Relaxed point defects in In2S3 (I41/amd)

Each is one defect in a periodic cell, named by the atoms that it adds and removes. Nearby atoms may have rearranged, and its site needn't be the most stable one. Unless it was free, the lattice is the bulk crystal's, which may come from another functional.

Ge in place of one In atom (GeIn31S48, atomic moments summing to 0.7 μB), loosely relaxed in r2SCAN:
80
Lattice="-7.6751 -7.6751 0 7.6751 -7.6751 0 -3.8375 -3.8375 16.3348" pbc="T T T"
In 0.018 -15.325 0.016
S -1.862 -13.412 0.032
In 0.007 -11.487 0.017
In -0.019 -7.648 0.016
S 1.86 -5.736 0.03
In -0.011 -3.81 0.014
S 1.88 -13.4 0.064
S -1.881 -5.724 0.063
In -3.841 -9.557 1.499
In 3.837 -9.585 1.492
S 0.003 -15.234 2.562
S -0.006 -11.578 2.559
S -0.002 -7.558 2.562
S 0.005 -3.9 2.556
In -1.783 -13.411 2.686
In 1.779 -13.398 2.742
In -1.778 -5.722 2.742
In 1.781 -5.734 2.682
S 3.836 -7.485 2.838
S -3.839 -11.65 2.851
S -3.837 -7.475 2.865
S -3.835 -3.928 2.941
S -2.088 -13.427 5.325
S 2.089 -5.752 5.324
S -5.584 -5.715 5.353
S -2.089 -5.717 5.353
In -3.842 -11.348 5.48
Ge 3.841 -11.263 5.489
In -3.839 -7.763 5.513
In 3.84 -7.78 5.468
S 5.609 -9.65 5.593
S -5.663 -9.565 5.635
S -2.017 -9.567 5.632
S 2.071 -9.65 5.595
In 0.007 -13.462 6.669
In -0.005 -5.784 6.67
S -3.836 -11.467 8.137
S 3.84 -11.47 8.084
S 3.839 -7.754 8.117
S -7.668 -11.477 8.186
S -0.001 -11.479 8.184
In -5.755 -9.594 8.176
In -1.913 -9.598 8.169
In 1.924 -9.633 8.167
S -7.701 -7.752 8.192
S 0.032 -7.754 8.187
S -3.834 -7.729 8.163
In -1.916 -1.956 8.165
In -3.837 -13.448 9.632
In -3.838 -5.738 9.648
S -9.513 -9.625 10.707
S -5.865 -9.609 10.715
S -1.81 -9.608 10.707
S 1.842 -9.628 10.708
In -7.679 -11.404 10.839
In 0.003 -11.404 10.834
In -7.696 -7.834 10.865
In 0.023 -7.836 10.856
S -5.913 -13.448 11.01
S -1.764 -13.446 11.014
S 1.751 -13.444 11.01
S -1.75 -5.773 11.008
S -0.007 -15.183 13.496
S -7.674 -11.668 13.495
S -0.002 -11.668 13.49
S 0.003 -7.51 13.49
In -5.621 -13.417 13.66
In -2.059 -13.41 13.663
In -5.622 -5.735 13.656
In -2.053 -5.745 13.654
S -3.835 -15.241 13.808
S -3.847 -11.584 13.804
S -3.844 -7.563 13.804
S -3.831 -3.913 13.801
In -7.677 -9.586 14.87
In 0 -9.588 14.866
S -5.712 -13.409 16.321
S -1.973 -13.403 16.322
S -5.705 -5.728 16.318
S -1.966 -5.735 16.317

Ge in place of one In atom (GeIn63S96, charge +1), relaxed in r2SCAN:
160
Lattice="0 15.3502 0 15.3502 0 0 3.8375 3.8375 -16.3348" pbc="T T T"
In 11.51 3.834 -16.312
S 5.705 5.756 -16.306
S 9.637 5.755 -16.279
S 13.389 5.751 -16.279
S 17.321 5.754 -16.305
In 11.517 7.671 -16.305
S 9.636 9.578 -16.321
S 13.392 9.578 -16.329
In 11.516 11.505 -16.312
In 19.184 11.511 -16.331
S 5.703 13.432 -16.309
S 9.647 13.431 -16.305
S 13.378 13.433 -16.304
S 17.323 13.435 -16.309
In 11.511 15.358 -16.32
In 7.659 9.581 -14.818
In 15.367 9.581 -14.822
In 7.659 17.279 -14.828
In 15.366 17.279 -14.831
S 3.839 3.918 -13.799
S 11.513 3.926 -13.762
S 3.838 7.591 -13.794
S 11.513 7.579 -13.757
S 3.839 11.604 -13.79
S 11.514 11.6 -13.776
S 3.84 15.261 -13.795
S 11.513 15.263 -13.782
In 5.591 5.754 -13.652
In 17.435 5.754 -13.652
In 5.618 13.433 -13.655
In 9.736 13.432 -13.651
In 13.292 13.432 -13.652
In 17.409 13.433 -13.655
In 9.729 5.752 -13.627
In 13.299 5.752 -13.627
S 7.674 11.677 -13.481
S 15.354 11.677 -13.482
S 7.674 15.186 -13.485
S 15.353 15.186 -13.485
S 7.642 4.023 -13.441
S 15.385 4.023 -13.442
S 7.642 7.485 -13.438
S 15.384 7.486 -13.439
S 9.389 5.756 -10.987
S 13.636 5.756 -10.986
S 5.922 13.43 -11.011
S 9.432 13.43 -11.014
S 13.594 13.43 -11.013
S 17.104 13.43 -11.01
S 5.733 5.756 -10.897
S 17.292 5.756 -10.895
In 7.682 11.383 -10.852
In 15.345 11.382 -10.853
In 7.683 15.477 -10.855
In 15.345 15.477 -10.853
In 7.688 3.672 -10.829
In 15.337 3.672 -10.827
In 7.687 7.839 -10.825
In 15.337 7.84 -10.825
S 5.841 9.593 -10.721
S 9.517 9.608 -10.709
S 13.508 9.609 -10.707
S 17.186 9.591 -10.721
S 5.843 17.268 -10.722
S 9.516 17.253 -10.71
S 13.511 17.252 -10.708
S 17.184 17.269 -10.723
In 3.838 13.431 -9.658
In 11.513 13.432 -9.653
Ge 3.838 5.755 -9.625
In 11.512 5.759 -9.636
S 3.838 3.953 -8.255
S 3.838 7.558 -8.254
S 7.68 3.782 -8.2
S 15.346 3.782 -8.198
S 7.68 7.729 -8.196
S 15.346 7.73 -8.195
In 5.774 9.602 -8.203
In 9.603 9.609 -8.166
In 13.421 9.609 -8.164
In 17.253 9.602 -8.203
S 3.838 11.447 -8.153
S 7.675 11.466 -8.193
S 15.351 11.466 -8.193
S 3.838 15.416 -8.154
S 7.677 15.396 -8.196
S 15.35 15.396 -8.194
In 5.775 17.259 -8.205
In 9.603 17.255 -8.167
In 13.422 17.255 -8.166
In 17.252 17.26 -8.205
S 11.512 3.785 -8.144
S 11.511 7.73 -8.142
S 11.511 11.473 -8.133
S 11.512 15.392 -8.134
In 7.678 5.754 -6.692
In 15.348 5.755 -6.693
In 7.677 13.432 -6.677
In 15.349 13.431 -6.678
S 2.029 1.966 -5.688
S 5.651 1.966 -5.689
S 2.031 9.547 -5.686
S 5.652 9.548 -5.687
S 9.677 1.919 -5.626
S 13.341 1.919 -5.626
S 9.677 9.598 -5.625
S 13.339 9.598 -5.624
In 3.84 3.745 -5.481
In 11.508 3.699 -5.481
In 3.842 7.768 -5.476
In 11.507 7.817 -5.476
In 3.842 11.366 -5.496
In 11.507 11.378 -5.471
In 3.841 15.499 -5.499
In 11.509 15.491 -5.474
S 2.082 5.757 -5.318
S 5.599 5.755 -5.311
S 9.752 5.756 -5.315
S 13.268 5.757 -5.324
S 2.092 13.432 -5.332
S 5.588 13.434 -5.325
S 9.754 13.435 -5.312
S 13.266 13.434 -5.32
S 3.84 11.669 -2.862
S 3.838 15.199 -2.863
S 3.839 4 -2.839
S 11.512 4.001 -2.84
S 3.841 7.505 -2.838
S 11.51 7.505 -2.839
S 11.509 11.683 -2.836
S 11.511 15.186 -2.837
In 9.457 5.745 -2.661
In 1.781 5.755 -2.659
In 13.571 5.756 -2.679
In 1.781 13.433 -2.688
In 5.891 13.441 -2.673
In 9.454 13.441 -2.666
In 13.572 13.433 -2.683
In 5.894 5.745 -2.643
S 15.354 15.265 -2.555
S 7.673 3.916 -2.516
S 15.353 3.923 -2.548
S 7.673 7.574 -2.517
S 15.353 7.585 -2.538
S 7.67 11.612 -2.526
S 15.355 11.603 -2.546
S 7.669 15.271 -2.523
In 3.843 1.916 -1.471
In 11.508 1.919 -1.474
In 3.84 9.595 -1.475
In 11.511 9.594 -1.477
In 15.346 3.838 -0.007
S 1.869 5.75 -0.008
S 13.479 5.75 -0.017
In 0.002 11.518 -0.003
S 1.878 13.438 -0.029
S 5.789 13.443 -0.008
S 9.553 13.443 0
S 13.481 13.438 -0.022
In 0.002 15.347 -0.014

Ge in place of one In atom (GeIn31S48, charge +1), relaxed in HSE06:
80
Lattice="-7.6751 -7.6751 0 7.6751 -7.6751 0 -3.8375 -3.8375 16.3348" pbc="T T T"
S -1.863 -13.434 0.016
S 1.861 -13.429 0.016
S 1.871 -9.586 0.013
In -0.007 -7.675 0.017
S -1.873 -5.755 0.039
S 1.871 -5.759 0.041
In 0.004 -3.839 0.017
S -1.873 -1.927 0.013
S 1.879 -1.926 -0.001
In 0.006 -0.008 0
In -3.839 -9.592 1.521
In 3.836 -9.593 1.522
S 0.002 -15.251 2.528
S -0.003 -11.61 2.527
S -0.002 -7.567 2.548
S 0.003 -3.945 2.548
In -1.756 -13.433 2.662
In 1.755 -13.428 2.663
In -1.787 -5.754 2.687
In 1.786 -5.758 2.687
S -3.808 -11.698 2.898
S -3.868 -7.489 2.898
S 3.867 -7.49 2.9
S -3.869 -4.023 2.9
S -2.128 -5.754 5.333
S 2.125 -5.759 5.333
S -1.894 -13.434 5.421
S 1.891 -13.428 5.421
In -3.841 -11.363 5.505
In 3.84 -11.358 5.507
In -3.835 -7.825 5.506
In 3.828 -7.83 5.509
S -5.664 -9.579 5.621
S -2.012 -9.609 5.625
S 2.001 -9.611 5.622
S 5.667 -9.577 5.623
Ge -0.001 -13.43 6.695
In -0.001 -5.757 6.675
S -0.003 -15.229 8.064
S 0 -11.634 8.066
S -3.842 -11.464 8.129
S 3.836 -11.467 8.132
In -5.75 -9.592 8.122
In -1.931 -9.598 8.126
In 1.928 -9.599 8.123
In 5.742 -9.591 8.124
S -3.838 -7.727 8.13
S 3.834 -7.723 8.132
S -7.678 -11.445 8.162
S 0 -7.744 8.164
In -3.841 -13.43 9.646
In -3.837 -5.76 9.646
S -1.792 -9.646 10.623
S 1.79 -9.647 10.622
S -9.471 -9.544 10.62
S -5.882 -9.544 10.62
In -7.677 -11.366 10.821
In -0.001 -11.431 10.848
In -7.677 -7.764 10.849
In -0.001 -7.823 10.823
S -5.93 -13.429 11.005
S -1.759 -13.433 11.024
S 1.756 -13.437 11.023
S -1.749 -5.758 11.005
S -0.004 -15.181 13.488
S -7.68 -11.67 13.458
S 0 -11.682 13.488
S 0.001 -7.52 13.459
In -5.625 -13.418 13.664
In -2.057 -13.419 13.691
In -5.623 -5.768 13.691
In -2.055 -5.769 13.664
S -3.842 -15.232 13.812
S -3.841 -11.607 13.823
S -3.839 -7.58 13.823
S -3.838 -3.955 13.813
In -7.673 -9.597 14.855
In -0.004 -9.592 14.856
In -3.845 -15.344 16.333
S -5.721 -13.424 16.332

Ge in place of one In atom (GeIn31S48, charge -1), relaxed in HSE06:
80
Lattice="-7.6751 -7.6751 0 7.6751 -7.6751 0 -3.8375 -3.8375 16.3348" pbc="T T T"
In -0.009 -15.329 0.014
In 0.008 -11.522 0.019
S -1.871 -13.425 0.067
S 1.871 -13.432 0.072
In -3.835 -9.573 1.466
In 3.833 -9.567 1.47
S 0.005 -11.616 2.541
S 0.003 -7.546 2.511
S 0.003 -3.926 2.496
S 0 -15.236 2.576
In 1.794 -5.738 2.649
In -1.786 -5.736 2.659
In -1.803 -13.403 2.785
In 1.808 -13.409 2.783
S -3.865 -11.641 2.838
S -3.814 -7.504 2.819
S 3.82 -7.501 2.822
S -3.806 -3.964 2.837
S -2.092 -13.459 5.335
S -5.582 -5.784 5.332
S -2.041 -5.709 5.307
S 2.04 -5.709 5.305
In -3.756 -11.493 5.508
In 3.753 -11.492 5.505
In -3.889 -7.707 5.501
In 3.885 -7.704 5.504
S -2.151 -9.545 5.637
S 2.147 -9.545 5.635
Ge -7.68 -7.924 5.619
S -5.746 -9.544 5.674
S 5.742 -9.543 5.679
In 0 -5.703 6.712
S -7.678 -7.77 8.111
S -7.677 -11.437 8.241
S -3.883 -11.427 8.154
S -0.006 -11.412 8.179
S 3.877 -11.426 8.152
In 1.835 -9.651 8.183
In -1.844 -9.648 8.185
S -3.821 -7.735 8.163
S -0.002 -7.681 8.182
S 3.814 -7.735 8.165
In -1.908 -17.214 8.27
In -5.774 -9.54 8.266
In -3.828 -13.43 9.639
In -3.85 -5.754 9.637
In -0.004 -11.295 10.714
S -1.85 -9.523 10.742
S 1.845 -9.525 10.739
S -9.498 -9.573 10.792
S -5.855 -9.571 10.791
In -0.001 -7.793 10.837
In -7.674 -11.354 10.886
In -7.677 -7.797 10.866
S -5.918 -13.406 11.028
S -1.742 -13.415 11.002
S 1.738 -13.411 10.998
S -1.758 -5.727 11.024
S -0.002 -11.653 13.439
S 0.001 -15.161 13.505
S -7.673 -11.67 13.514
S 0.002 -7.492 13.502
In -2.045 -13.42 13.642
In -5.631 -5.695 13.636
In -5.614 -13.458 13.658
In -2.057 -5.725 13.654
S -3.819 -15.252 13.82
S -3.845 -11.625 13.797
S -3.851 -7.525 13.789
S -3.833 -3.903 13.813
In 0.032 -9.601 14.843
In -7.703 -9.576 14.863
S -5.693 -13.432 16.31
S -1.973 -13.426 16.303
In -3.833 -11.506 16.323
S -5.704 -9.581 16.332
S -1.968 -9.579 16.321
In -3.844 -7.66 16.309
S -5.704 -5.729 16.301
S -1.982 -5.732 16.309

Ge in place of one In atom (GeIn31S48, atomic moments summing to 0.7 μB), relaxed in HSE06:
80
Lattice="-7.6751 -7.6751 0 7.6751 -7.6751 0 -3.8375 -3.8375 16.3348" pbc="T T T"
S -1.877 -13.434 0.023
S 1.863 -13.431 0.023
S -1.877 -5.757 0.018
S 1.864 -5.758 0.018
In -3.845 -9.595 1.485
In 3.831 -9.595 1.486
S -0.007 -15.245 2.524
S -0.008 -11.621 2.524
S -0.009 -7.568 2.524
S -0.005 -3.949 2.524
In -1.788 -13.434 2.693
In 1.773 -13.433 2.692
In -1.795 -5.756 2.674
In 1.781 -5.76 2.676
S -3.839 -11.68 2.855
S -3.849 -7.511 2.854
S 3.837 -7.511 2.856
S -3.85 -4.005 2.855
S -2.063 -13.434 5.349
S -5.624 -5.757 5.344
S -2.092 -5.758 5.314
S 2.08 -5.759 5.315
In -3.838 -11.384 5.492
In 3.828 -11.383 5.492
In -3.85 -7.806 5.492
In 3.835 -7.808 5.495
S -5.657 -9.598 5.634
S -2.031 -9.593 5.637
S 2.017 -9.595 5.634
S 5.646 -9.597 5.636
Ge -0.005 -13.434 6.693
In -0.007 -5.759 6.677
S -0.009 -15.324 8.149
S -3.853 -11.464 8.142
S -0.008 -11.543 8.148
S 3.836 -11.465 8.142
In 1.909 -9.607 8.149
S -3.838 -7.729 8.142
S 3.823 -7.727 8.143
S -7.683 -11.457 8.18
In -5.767 -9.585 8.15
In -1.924 -9.608 8.152
In 5.75 -9.585 8.151
S -0.006 -7.735 8.181
In -3.842 -13.433 9.647
In -3.845 -5.76 9.647
S -9.497 -9.582 10.671
S -5.87 -9.58 10.671
S -1.819 -9.613 10.672
S 1.808 -9.612 10.67
In -7.682 -11.373 10.829
In -0.005 -11.394 10.828
In -7.685 -7.801 10.83
In -0.007 -7.822 10.831
S -5.933 -13.434 11.012
S -1.76 -13.434 11.02
S 1.746 -13.435 11.018
S -1.756 -5.759 11.011
S -0.008 -15.189 13.476
S -7.683 -11.675 13.471
S -0.007 -11.678 13.476
S -0.005 -7.517 13.472
In -5.629 -13.428 13.653
In -2.057 -13.43 13.665
In -5.631 -5.76 13.662
In -2.058 -5.761 13.654
S -3.845 -15.241 13.805
S -3.843 -11.618 13.805
S -3.845 -7.571 13.804
S -3.844 -3.95 13.805
In -7.686 -9.595 14.848
In -0.003 -9.596 14.848
In -3.849 -15.354 16.332
S -5.715 -13.432 16.309
S -1.977 -13.432 16.315
In -3.847 -11.513 16.332
In 3.832 -11.51 16.332
In -3.841 -7.677 16.333
S -5.712 -5.758 16.314
S -1.975 -5.758 16.308

Sn in place of one In atom (In31S48Sn, charge -1), relaxed in r2SCAN:
80
Lattice="-7.6751 -7.6751 0 7.6751 -7.6751 0 -3.8375 -3.8375 16.3348" pbc="T T T"
In 0.008 -11.5 0.016
S -1.871 -5.734 0.014
S 1.868 -5.735 0.007
S -1.872 -13.415 0.061
S 1.871 -13.42 0.065
In -3.833 -9.564 1.457
In 3.83 -9.562 1.46
S 0 -7.576 2.533
S 0 -3.913 2.531
S 0 -15.218 2.565
S 0.003 -11.581 2.553
In 1.781 -5.751 2.672
In -1.782 -5.75 2.679
In -1.826 -13.365 2.753
In 1.827 -13.369 2.757
S -3.868 -11.632 2.827
S -3.82 -7.502 2.822
S 3.822 -7.499 2.821
S -3.807 -3.955 2.83
S -2.112 -13.445 5.329
S -5.564 -5.768 5.329
S -2.043 -5.712 5.315
S 2.04 -5.713 5.312
In -3.761 -11.423 5.498
In 3.761 -11.419 5.502
Sn -7.674 -7.678 5.518
In -3.813 -7.72 5.511
In 3.812 -7.72 5.509
S -2.046 -9.545 5.625
S 2.043 -9.544 5.623
S -5.655 -9.583 5.66
S 5.655 -9.581 5.664
In 0.001 -5.738 6.715
S 0.001 -11.458 8.172
S -7.675 -11.45 8.222
S -3.868 -11.435 8.154
S 3.866 -11.434 8.156
In -1.826 -9.672 8.19
In 1.826 -9.669 8.189
S -7.677 -7.765 8.21
S -3.812 -7.746 8.163
S -0.001 -7.689 8.208
S 3.809 -7.745 8.163
In -1.91 -17.225 8.278
In -5.768 -9.551 8.276
In -3.825 -13.433 9.638
In -3.85 -5.758 9.637
In 0.001 -11.333 10.712
S -9.524 -9.614 10.819
S -5.825 -9.614 10.818
S -1.863 -9.556 10.763
S 1.86 -9.551 10.764
In -7.675 -11.38 10.868
In -7.674 -7.842 10.878
In -0.004 -7.827 10.862
S -5.919 -13.427 11.019
S -1.748 -13.433 11.006
S 1.747 -13.432 11.005
S -1.756 -5.749 11.018
S 0.001 -15.17 13.51
S -7.678 -11.677 13.518
S 0 -11.659 13.452
S -0.002 -7.5 13.513
In -5.614 -13.444 13.642
In -2.05 -13.408 13.627
In -5.624 -5.704 13.627
In -2.061 -5.729 13.643
S -3.823 -15.257 13.808
S -3.847 -11.597 13.784
S -3.849 -7.55 13.791
S -3.831 -3.883 13.769
In 0.016 -9.605 14.845
In -7.693 -9.583 14.858
In -3.842 -19.148 16.306
S -5.695 -13.418 16.301
S -1.976 -13.412 16.295
In -3.837 -11.49 16.323
In -3.845 -7.65 16.327
S -5.698 -5.716 16.303
S -1.986 -5.721 16.31

Sn in place of one In atom (In31S48Sn, atomic moments summing to 0.7 μB), relaxed in r2SCAN:
80
Lattice="-7.6751 -7.6751 0 7.6751 -7.6751 0 -3.8375 -3.8375 16.3348" pbc="T T T"
S -1.867 -13.413 0.03
S 1.865 -13.42 0.035
In 0.002 -11.493 0.008
S -1.869 -5.741 0.038
S 1.867 -5.742 0.03
In 0.001 -3.82 0.007
In -3.841 -9.572 1.481
In 3.838 -9.564 1.452
S -0.01 -15.258 2.545
S 0.004 -11.605 2.548
S 0.005 -7.577 2.546
S 0.003 -3.924 2.547
In -1.785 -13.425 2.684
In 1.775 -13.443 2.691
In -1.772 -5.755 2.695
In 1.787 -5.752 2.682
S -3.836 -11.654 2.842
S 3.838 -7.498 2.843
S -3.835 -3.97 2.806
S -3.837 -7.493 2.856
S -2.093 -13.404 5.323
S -5.63 -5.77 5.329
S -2.043 -5.77 5.329
S 2.095 -5.729 5.323
In -3.841 -11.336 5.471
Sn 3.839 -11.305 5.473
In -3.838 -7.779 5.515
In 3.84 -7.743 5.505
S -5.667 -9.562 5.638
S -2.012 -9.565 5.638
S 1.98 -9.507 5.626
S 5.698 -9.508 5.628
In -0.02 -13.47 6.691
In 0.025 -5.793 6.691
S -3.838 -11.457 8.14
S -7.674 -11.471 8.181
S 0.003 -11.472 8.181
S 3.838 -11.451 8.174
In -9.586 -9.589 8.19
In -5.755 -9.591 8.182
In -1.918 -9.595 8.181
In 1.914 -9.589 8.188
S -7.685 -7.735 8.234
S -3.836 -7.715 8.167
S 0.012 -7.736 8.23
S 3.838 -7.722 8.156
In -3.838 -13.415 9.664
In -3.835 -5.747 9.686
S -9.51 -9.623 10.728
S -5.844 -9.621 10.723
S -1.833 -9.622 10.72
S 1.836 -9.621 10.726
In -7.674 -11.406 10.833
In 0 -11.403 10.832
In -7.679 -7.851 10.897
In 0.002 -7.85 10.889
S 1.742 -13.45 11.018
S -5.922 -13.448 11.018
S -1.754 -13.445 11.018
S -1.741 -5.776 11.021
S -0.004 -15.186 13.509
S -7.674 -11.672 13.493
S -0.001 -11.67 13.49
S 0.001 -7.511 13.505
In -5.619 -5.74 13.645
In -5.621 -13.414 13.655
In -2.06 -13.406 13.65
In -2.051 -5.741 13.655
S -3.837 -15.237 13.8
S -3.845 -11.584 13.787
S -3.836 -7.564 13.8
S -3.834 -3.918 13.785
In -7.676 -9.595 14.864
In 0 -9.594 14.86
In -3.841 -19.167 16.331
S -5.706 -13.412 16.314
S -1.98 -13.407 16.302
In -3.845 -11.492 16.333
S -5.697 -5.734 16.298
S -1.973 -5.737 16.309

Sn in place of one In atom (In63S96Sn, charge +1), relaxed in r2SCAN:
160
Lattice="0 15.3502 0 15.3502 0 0 3.8375 3.8375 -16.3348" pbc="T T T"
In 11.513 3.835 -16.323
S 5.706 5.756 -16.328
S 9.643 5.756 -16.296
S 13.384 5.755 -16.298
S 17.32 5.756 -16.33
In 11.516 7.675 -16.32
In 11.516 11.511 -16.323
In 19.185 11.515 -16.33
S 5.708 13.431 -16.306
S 9.644 13.431 -16.307
S 13.383 13.431 -16.308
S 17.318 13.432 -16.308
In 3.838 15.348 -16.333
In 11.514 15.35 -16.326
In 7.669 9.59 -14.84
In 15.356 9.59 -14.842
In 7.67 17.271 -14.842
In 15.356 17.272 -14.845
S 3.839 3.923 -13.8
S 11.514 3.92 -13.776
S 3.837 7.587 -13.798
S 11.515 7.587 -13.773
S 3.838 11.598 -13.788
S 11.515 11.595 -13.784
S 3.839 15.267 -13.79
S 11.513 15.268 -13.785
In 5.612 5.756 -13.695
In 17.414 5.755 -13.697
In 5.614 13.432 -13.653
In 9.74 13.431 -13.655
In 13.289 13.432 -13.656
In 17.413 13.432 -13.655
In 9.737 5.754 -13.646
In 13.292 5.753 -13.647
S 7.663 4.011 -13.468
S 15.365 4.011 -13.468
S 7.663 7.499 -13.468
S 15.364 7.5 -13.467
S 7.675 11.679 -13.49
S 15.353 11.679 -13.489
S 7.675 15.183 -13.49
S 15.352 15.184 -13.49
S 5.862 5.754 -10.99
S 9.411 5.755 -11.003
S 13.616 5.755 -11.002
S 17.165 5.755 -10.99
S 5.922 13.431 -11.011
S 9.432 13.431 -11.015
S 13.596 13.431 -11.014
S 17.105 13.431 -11.012
In 7.681 11.384 -10.859
In 15.346 11.385 -10.858
In 7.683 15.476 -10.859
In 15.346 15.476 -10.858
In 7.71 3.667 -10.844
In 15.317 3.668 -10.843
In 7.71 7.842 -10.843
In 15.317 7.842 -10.842
S 5.855 9.589 -10.712
S 9.525 9.615 -10.708
S 13.502 9.615 -10.706
S 17.173 9.589 -10.712
S 9.527 17.246 -10.709
S 13.502 17.245 -10.707
S 5.855 17.27 -10.712
S 17.173 17.271 -10.712
In 3.838 13.431 -9.655
In 11.513 13.432 -9.651
Sn 3.839 5.755 -9.64
In 11.513 5.758 -9.643
S 3.839 3.828 -8.171
S 7.677 3.785 -8.199
S 15.35 3.784 -8.197
S 3.839 7.682 -8.171
S 7.678 7.727 -8.198
S 15.349 7.728 -8.196
In 5.789 9.625 -8.179
In 9.606 9.6 -8.162
In 13.42 9.6 -8.16
In 17.238 9.625 -8.178
S 7.689 11.474 -8.197
S 15.338 11.473 -8.195
S 7.69 15.387 -8.196
S 15.338 15.388 -8.195
In 5.791 17.236 -8.179
In 17.237 17.236 -8.178
In 9.605 17.263 -8.163
In 13.421 17.263 -8.161
S 11.513 3.789 -8.142
S 11.512 7.724 -8.141
S 3.838 11.456 -8.147
S 11.512 11.471 -8.135
S 3.839 15.407 -8.148
S 11.512 15.394 -8.135
In 7.683 5.755 -6.688
In 15.344 5.756 -6.688
In 7.679 13.43 -6.668
In 15.347 13.43 -6.668
S 5.659 1.946 -5.651
S 5.659 9.568 -5.65
S 2.02 1.946 -5.65
S 9.68 1.923 -5.623
S 13.342 1.922 -5.622
S 2.019 9.568 -5.649
S 9.678 9.594 -5.622
S 13.342 9.594 -5.621
In 11.511 3.701 -5.481
In 11.51 7.816 -5.478
In 3.839 11.37 -5.489
In 11.509 11.373 -5.475
In 3.839 15.494 -5.491
In 11.51 15.493 -5.477
In 3.839 3.721 -5.446
In 3.84 7.793 -5.443
S 2.082 5.758 -5.323
S 5.597 5.757 -5.318
S 9.758 5.757 -5.32
S 13.265 5.759 -5.325
S 2.092 13.431 -5.328
S 5.587 13.432 -5.324
S 9.76 13.433 -5.315
S 13.262 13.432 -5.319
S 3.839 11.674 -2.854
S 3.838 15.188 -2.857
S 3.839 4.004 -2.83
S 11.513 4.004 -2.846
S 3.84 7.507 -2.828
S 11.511 7.508 -2.843
S 11.511 11.679 -2.841
S 11.512 15.184 -2.843
In 1.774 5.76 -2.673
In 5.902 5.752 -2.664
In 9.458 5.752 -2.675
In 13.569 5.76 -2.685
In 1.779 13.428 -2.683
In 5.895 13.435 -2.676
In 9.455 13.435 -2.675
In 13.57 13.428 -2.683
S 15.35 3.927 -2.551
S 15.352 15.26 -2.552
S 7.676 3.921 -2.53
S 7.676 7.581 -2.53
S 15.35 7.59 -2.539
S 7.674 11.605 -2.534
S 15.352 11.598 -2.542
S 7.673 15.266 -2.532
In 3.851 1.91 -1.482
In 11.5 1.92 -1.49
In 3.838 9.601 -1.474
In 11.513 9.593 -1.482
In 15.347 3.845 -0.01
S 1.87 5.755 -0.021
S 5.804 5.75 -0.01
S 9.549 5.75 -0.013
S 13.479 5.756 -0.025
S 1.873 13.431 -0.027
S 5.801 13.435 -0.016
S 9.546 13.435 -0.015
S 13.482 13.432 -0.025
In 15.351 15.342 -0.012

Sn in place of one In atom (In31S48Sn, charge +1), relaxed in HSE06:
80
Lattice="-7.6751 -7.6751 0 7.6751 -7.6751 0 -3.8375 -3.8375 16.3348" pbc="T T T"
S 1.865 -9.588 -0.002
In -0.006 -7.673 0.011
S -1.871 -5.756 0.03
S 1.869 -5.757 0.03
In 0.001 -3.84 0.012
In -3.84 -9.593 1.5
In 3.836 -9.594 1.498
S 0.001 -15.248 2.524
S -0.003 -11.615 2.523
S -0.003 -7.573 2.541
S -0.001 -3.938 2.542
In -1.775 -13.432 2.62
In 1.77 -13.43 2.623
In -1.78 -5.754 2.674
In 1.776 -5.756 2.673
S -3.826 -11.69 2.874
S -3.853 -7.498 2.875
S 3.849 -7.498 2.873
S -3.852 -4.014 2.874
S -2.025 -13.433 5.331
S -5.655 -5.755 5.333
S -2.109 -5.757 5.323
S 2.106 -5.757 5.322
In -3.868 -11.356 5.491
In 3.865 -11.356 5.489
In -3.809 -7.833 5.491
In 3.807 -7.833 5.489
S -5.665 -9.567 5.639
S -2.012 -9.62 5.644
S 2.008 -9.621 5.642
S 5.664 -9.568 5.639
Sn -0.003 -13.436 6.682
In -0.001 -5.755 6.676
S -3.828 -11.472 8.134
S 3.823 -11.473 8.131
S -3.848 -7.719 8.134
S 3.847 -7.717 8.132
S -7.675 -11.453 8.175
S 0.001 -11.518 8.151
In -5.732 -9.622 8.155
In -1.943 -9.569 8.159
In 1.941 -9.568 8.156
S -7.677 -7.676 8.156
S -0.001 -7.734 8.172
In -1.945 -1.946 8.153
In -3.842 -13.433 9.663
In -3.835 -5.757 9.662
S -9.478 -9.571 10.657
S -5.875 -9.572 10.659
S -1.807 -9.619 10.662
S 1.809 -9.619 10.662
In -7.677 -11.377 10.836
In 0.001 -7.819 10.836
In 0.002 -11.394 10.882
In -7.677 -7.794 10.887
S -5.931 -13.433 11.012
S -1.75 -13.43 11.023
S 1.748 -13.432 11.022
S -1.747 -5.762 11.011
S -0.004 -15.18 13.499
S -7.678 -11.678 13.469
S -0.003 -11.682 13.495
S 0 -7.511 13.467
In -5.622 -13.42 13.665
In -2.065 -13.42 13.678
In -5.617 -5.765 13.676
In -2.056 -5.767 13.663
S -3.843 -15.236 13.806
S -3.842 -11.606 13.817
S -3.839 -7.578 13.819
S -3.838 -3.953 13.807
In -7.667 -9.603 14.849
In -0.011 -9.585 14.848
S -5.701 -17.268 16.331
S -1.977 -17.269 16.332
In -3.842 -15.341 16.328
S -5.713 -13.426 16.326
S -5.706 -5.762 16.331
S -1.967 -5.76 16.325
In -3.835 -3.846 16.329
